Relaxed structures from a DFT study of the aqueous cleavage of the Ti-N bond of Ti(OOH)(OH)2-NHTi(OH)3 (a cluster model of titanium nitride in peroxide) by HF with H3O⁺; 3 further explicit waters, its parts already together

They can include metastable forms and fragments. Learned potentials proposed many of the starting structures.

The reactants' complex (1 F, 17 H, 1 N, 11 O and 2 Ti atoms, charge +1, singlet), relaxed in B3LYP-D4 in a continuum of water:
32
pbc="F F F"
O 1.6 -1.881 -0.855
O 2.895 -1.226 -0.799
Ti 2.046 -0.873 0.847
O 2.954 -1.692 2.172
O 2.191 0.879 1.129
N 0.033 -1.195 1.399
Ti -1.163 0.407 1.761
O -1.093 1.412 0.274
O -0.556 1.131 3.275
O -2.837 -0.279 1.887
F 0.339 -0.786 -2.595
O -3.114 -1.794 -0.458
O 1.484 1.61 -2.961
O -1.858 -0.014 -1.805
O 1.074 2.641 -0.538
H 1.042 -1.377 -1.613
H 3.17 -2.639 2.207
H 1.855 1.608 0.536
H 0.055 -1.753 2.264
H -0.304 1.969 -0.017
H 0.075 1.862 3.395
H -3.279 -0.525 2.718
H -2.374 -0.77 -1.332
H -3.177 -1.349 0.418
H -4.029 -1.939 -0.747
H -0.429 -1.786 0.698
H 2.423 1.475 -3.161
H 1.103 0.703 -2.882
H -0.956 -0.383 -2.159
H -1.613 0.628 -1.068
H 1.263 2.333 -1.471
H 1.18 3.604 -0.523

The products' complex (1 F, 17 H, 1 N, 11 O and 2 Ti atoms, charge +1, singlet), relaxed in B3LYP-D4 in a continuum of water:
32
pbc="F F F"
O 0.725 1.763 0.796
O 0.908 2.018 2.22
Ti -0.304 0.588 2.175
O -1.866 0.623 1.259
O 0.52 -1.012 1.908
N 0.005 0.941 -2.297
Ti -0.078 -1.149 -2.099
O 0.969 -1.518 -0.698
O -1.777 -1.523 -1.854
O 0.626 -1.858 -3.603
F -0.755 0.665 3.941
O -2.289 2.157 -0.91
O 2.818 0.523 0.061
O -2.985 -1.718 0.432
O 3.199 -0.931 2.412
H 1.608 1.296 0.493
H -2.058 1.234 0.496
H 1.474 -1.079 2.183
H 0.883 1.321 -1.927
H 0.709 -1.408 0.26
H -2.297 -1.631 -0.984
H 0.101 -2.197 -4.348
H -0.057 1.228 -3.279
H -3.14 1.998 -1.35
H -3.949 -1.626 0.39
H -2.252 3.116 -0.769
H 3.115 0.074 0.887
H 2.378 -0.195 -0.438
H -2.654 -0.876 0.834
H -0.774 1.406 -1.794
H 3.728 -1.744 2.371
H 3.472 -0.488 3.231

An intermediate (1 F, 17 H, 1 N, 11 O and 2 Ti atoms, charge +1, singlet), relaxed in B3LYP-D4 in a continuum of water:
32
pbc="F F F"
O -1.584 1.882 -1.518
O -2.081 2.276 -0.21
Ti -0.243 2.161 0.119
O 0.03 2.404 1.843
O 1.367 1.471 -0.96
N -0.529 0.004 0.581
Ti 0.935 -1.19 1.213
O 0.773 -2.693 0.22
O 2.481 -0.354 0.737
O 0.738 -1.384 2.985
F 0.199 3.837 -0.506
O -0.346 -2.043 -2.312
O -2.545 -0.424 -2.116
O -0.14 1.057 4.081
O 0.817 0.276 -3.19
H -1.983 0.952 -1.7
H -0.036 1.916 2.723
H 1.605 0.086 -3.722
H -0.927 -0.435 -0.256
H 0.296 -3.487 0.521
H 3.084 0.077 1.367
H 0.431 -2.159 3.488
H -1.281 -0.004 1.28
H -0.356 -2.826 -2.884
H 0.466 1.382 4.766
H 0.054 -2.335 -1.463
H -1.821 -1.094 -2.193
H -3.18 -0.793 -1.482
H 0.205 0.175 3.825
H 1.951 0.856 -0.452
H 1.171 1.016 -1.849
H 0.449 -0.607 -2.937

An intermediate (1 F, 17 H, 1 N, 11 O and 2 Ti atoms, charge +1, singlet), relaxed in B3LYP-D4 in a continuum of water:
32
pbc="F F F"
O -2.611 -1.093 -1.013
O -1.43 -0.745 -1.735
Ti -0.463 1.089 -1.513
O -0.889 2.256 -2.811
O -1.533 1.489 -0.16
N 1.164 1.865 -0.433
Ti 1.703 0.835 1.254
O 0.864 1.671 2.625
O 3.489 0.879 1.373
O 1.069 -0.808 1.008
F 0.855 0.089 -2.396
O -0.321 -2.974 -2.028
O 2.115 -2.078 -1.273
O -1.472 -1.464 1.395
O -1.802 0.992 2.459
H -2.255 -1.258 -0.093
H -1.585 2.928 -2.707
H -1.722 1.326 0.802
H 0.939 2.823 -0.14
H 1.283 2.229 3.302
H 4.118 0.165 1.17
H 0.134 -1.136 1.175
H 1.922 -1.286 -1.813
H 0.626 -2.8 -1.774
H -0.298 -3.278 -2.949
H -0.944 -1.66 -1.915
H 1.973 1.929 -1.061
H 1.86 -1.776 -0.375
H -1.693 -2.257 1.908
H -1.725 -0.685 1.949
H -2.455 1.421 3.032
H -0.914 1.312 2.738
